Relaxed surfaces of Ga2SiMgP4 (I-4)

Miller indices refer to the conventional cell with roughly a = 5.6 Å, c = 10.6 Å. A slab's termination, or an adsorbate's site, needn't be the most stable one. Unless it was free, the lattice is the bulk crystal's, which may come from another functional.

A (102) slab (12 Ga, 6 Mg, 24 P and 6 Si atoms), relaxed in r2SCAN with the first 16 atoms held:
48
Lattice="5.4632 0 0 0 15.5288 0 0 0 24.2025" pbc="T T F"
P 4.207 5.81 11.046
P 3.988 13.578 11.042
Mg 0 0.038 11.093
P 4.1 2.106 11.064
Si 0 3.92 11.093
Ga 0 7.803 11.093
Ga 0 11.685 11.093
P 4.095 9.716 11.22
Ga 2.732 1.998 13.034
P 1.257 3.892 12.983
Mg 2.732 5.881 13.034
P 1.369 7.948 13.005
Si 2.732 9.763 13.034
P 1.475 11.652 12.987
Ga 2.732 13.645 13.034
P 1.363 0.03 13.161
P 4.276 9.664 6.904
P 3.94 1.853 6.98
P 3.858 6.125 7.038
P 3.881 13.551 7.211
Mg 5.129 3.974 7.41
Ga 5.1 0.013 7.671
Si 5.086 7.794 7.685
Ga 5.161 11.665 7.664
Ga 2.824 1.982 9.036
Mg 2.818 9.712 9.014
Ga 2.741 5.8 9.136
P 1.307 7.738 9.13
Si 2.718 13.618 9.147
P 1.499 15.512 9.096
P 1.362 3.866 9.235
P 1.417 11.769 9.17
P 4.035 9.757 14.886
P 4.152 13.768 14.921
Si 0.032 0.077 15.026
P 4.188 1.944 14.972
Ga 0.023 3.902 15.018
Ga 5.442 7.865 14.96
P 4.145 5.879 15.116
Mg 0.121 11.727 15.162
Si 2.363 5.958 16.374
Ga 2.403 9.8 16.516
Ga 2.377 13.64 16.484
Mg 2.409 1.951 16.695
P 1.304 4.183 17.004
P 1.284 7.796 16.991
P 0.998 15.452 17.027
P 1.469 11.694 17.326
